Relaxed point defects in AgLuCu3In3Si4S16 (P-4)

Each is one defect in a periodic cell, named by the atoms that it adds and removes. Nearby atoms may have rearranged, and its site needn't be the most stable one. Unless it was free, the lattice is the bulk crystal's, which may come from another functional.

One Ag vacancy (Ag7Cu24In24Lu8S128Si32, charge -1), relaxed in r2SCAN:
223
Lattice="11.3084 11.3084 0 -11.3084 11.3084 0 0 0 19.7892" pbc="T T T"
Ag -0.053 5.573 0.031
Ag 5.655 5.655 0.013
Lu 2.832 8.481 0.001
Lu 8.534 8.578 0.012
Lu -8.532 14.032 0.011
Lu -2.833 14.134 0
Ag 0.052 17.044 0.03
S 1.014 1.513 1.374
S -1.016 21.101 1.372
S 1.242 7.186 1.527
S 6.943 7.219 1.52
S -6.915 9.753 1.509
S 4.394 9.79 1.548
S -4.394 12.825 1.548
S 6.917 12.864 1.51
S -6.943 15.395 1.516
S -1.243 15.429 1.526
S -1.351 4.18 1.646
S -4.379 7.173 1.551
S -1.273 9.781 1.553
S 1.273 12.835 1.552
S 4.378 15.444 1.551
S 1.352 18.438 1.643
Si -0.023 2.823 2.622
Si -5.654 8.475 2.642
Si 5.669 8.49 2.643
Si -5.671 14.125 2.642
Si 5.655 14.142 2.642
Si 0.023 19.793 2.62
Si -0.001 8.483 2.656
Si 0.001 14.133 2.656
S 1.364 4.031 3.73
S 4.304 7.266 3.743
S -4.295 9.705 3.745
S 7.034 9.713 3.743
S -7.035 12.903 3.743
S 4.296 12.913 3.745
S -4.306 15.349 3.742
S -1.364 18.585 3.73
S -1.376 1.622 3.781
S -7.007 7.267 3.768
S -1.357 7.273 3.773
S 1.367 9.702 3.754
S -1.368 12.914 3.754
S 1.357 15.343 3.772
S 7.007 15.35 3.769
S 1.374 20.996 3.778
In -0.001 -0.001 5.049
Cu -2.83 2.832 5.075
Cu 2.807 2.817 5.05
In 0.011 5.633 5.058
In -5.655 5.654 5.086
In 5.654 5.654 5.074
Cu -2.841 8.487 5.061
Cu 2.834 8.477 5.056
In -5.665 11.304 5.071
In 0 11.308 5.08
In 5.664 11.312 5.072
Cu -2.838 14.139 5.055
Cu 2.838 14.129 5.061
In -0.011 16.983 5.058
Cu -2.809 19.799 5.05
Cu 2.827 19.785 5.073
S -1.613 4.285 6.395
S 4.035 4.276 6.381
S -4.042 7.034 6.398
S 1.615 7.023 6.381
S -7.262 9.93 6.404
S -1.617 9.934 6.392
S 4.045 9.935 6.387
S 9.698 9.939 6.392
S -9.699 12.677 6.392
S -4.045 12.679 6.387
S 1.617 12.682 6.393
S 7.26 12.686 6.405
S -1.617 15.594 6.38
S 4.042 15.582 6.399
S -4.037 18.34 6.381
S 1.612 18.332 6.395
Si -2.823 5.66 7.483
Si 2.827 5.652 7.475
Si -8.482 11.309 7.48
Si -2.83 11.309 7.48
Si 2.83 11.306 7.48
Si 8.482 11.307 7.48
Si -2.828 16.965 7.475
Si 2.822 16.956 7.482
S -4.196 4.445 8.577
S 1.454 4.439 8.571
S -1.453 6.874 8.58
S 4.2 6.867 8.568
S -9.854 10.094 8.575
S -4.2 10.094 8.575
S 1.454 10.092 8.571
S 7.108 10.093 8.574
S -7.108 12.524 8.573
S -1.454 12.524 8.57
S 4.2 12.522 8.575
S 9.854 12.523 8.574
S -4.2 15.75 8.569
S 1.453 15.743 8.58
S -1.455 18.177 8.57
S 4.195 18.172 8.576
Cu -0.002 0 9.892
In -2.826 2.825 9.892
In 2.826 2.826 9.891
Cu -0.001 5.647 9.893
Cu 5.652 5.654 9.89
In -8.483 8.482 9.893
In -2.831 8.482 9.897
In 2.826 8.478 9.889
In 8.482 8.481 9.891
Cu -5.663 11.307 9.892
Cu -0.001 11.308 9.893
Cu 5.66 11.309 9.893
In -2.827 14.138 9.888
In 2.83 14.134 9.897
Cu -0.002 16.969 9.893
Cu 5.653 16.962 9.896
S 1.214 1.454 11.209
S -1.216 4.199 11.211
S -4.442 7.107 11.216
S 1.214 7.107 11.209
S 6.864 7.112 11.207
S -6.87 9.854 11.214
S -1.216 9.853 11.215
S 4.434 9.856 11.205
S -4.434 12.76 11.204
S 1.215 12.762 11.215
S 6.869 12.762 11.213
S -6.865 15.503 11.208
S -1.215 15.509 11.21
S 4.442 15.508 11.216
S 1.215 18.416 11.21
S -1.215 21.162 11.209
Si -0.001 2.826 12.305
Si -5.657 8.481 12.31
Si -0.002 8.477 12.305
Si 5.648 8.486 12.301
Si -5.648 14.13 12.301
Si 0.002 14.139 12.305
Si 5.657 14.135 12.311
Si 0.001 19.79 12.305
S -1.369 1.61 13.392
S 1.378 4.047 13.379
S -7.031 7.273 13.405
S -1.372 7.263 13.399
S 4.275 7.267 13.386
S -4.286 9.692 13.404
S 1.374 9.69 13.392
S 7.023 9.696 13.388
S -7.023 12.92 13.389
S -1.374 12.926 13.392
S 4.286 12.924 13.405
S -4.275 15.35 13.384
S 7.032 15.343 13.404
S 1.372 15.354 13.398
S -1.378 18.57 13.381
S 1.369 21.006 13.392
In -0.001 -0.001 14.735
In 0.004 5.642 14.714
In -5.654 5.653 14.71
In 5.654 5.654 14.697
Cu -8.492 8.5 14.736
Cu -2.834 8.472 14.73
Cu 2.82 8.468 14.725
Cu 8.475 8.481 14.711
In -5.676 11.297 14.727
In 0 11.308 14.704
In 5.676 11.319 14.727
Cu -8.477 14.136 14.71
Cu -2.823 14.148 14.724
Cu 2.831 14.144 14.731
Cu 8.489 14.115 14.736
In -0.004 16.973 14.714
S -1.595 4.272 16.042
S 4.042 4.3 16.015
S -4.042 7.002 16.044
S 1.604 7.011 16.041
S -1.606 9.941 16.029
S 9.686 9.934 16.007
S 4.035 9.951 16.012
S -9.687 12.683 16.004
S -4.036 12.666 16.013
S 1.606 12.675 16.03
S -1.604 15.603 16.039
S 4.041 15.615 16.043
S -4.042 18.316 16.015
S 1.594 18.344 16.043
S -7.278 9.943 16.055
S 7.277 12.672 16.056
Si -2.818 5.637 17.143
Si 2.834 5.652 17.143
Si -2.825 11.309 17.128
Si 2.826 11.307 17.128
Si -2.833 16.963 17.141
Si 2.818 16.98 17.144
Si -8.486 11.331 17.165
Si 8.486 11.286 17.167
S 7.131 9.957 18.145
S -7.129 12.659 18.141
S -1.516 6.914 18.236
S 4.136 6.93 18.232
S 1.527 10.035 18.232
S -1.526 12.581 18.231
S -4.136 15.687 18.233
S 1.516 15.703 18.237
S -4.086 4.364 18.269
S 1.558 4.391 18.277
S -4.121 10.065 18.257
S 4.122 12.552 18.257
S -1.555 18.224 18.273
S 4.087 18.253 18.268
S -9.796 10.294 18.412
S 9.795 12.326 18.413
Lu -2.724 2.775 19.776
Ag -5.654 5.654 19.769
Lu -2.826 8.474 19.783
Ag 0 11.308 19.787
Ag 5.734 11.258 19.755
Ag -5.733 11.361 19.754
Lu 2.826 14.142 19.783
Lu 2.726 19.843 19.774
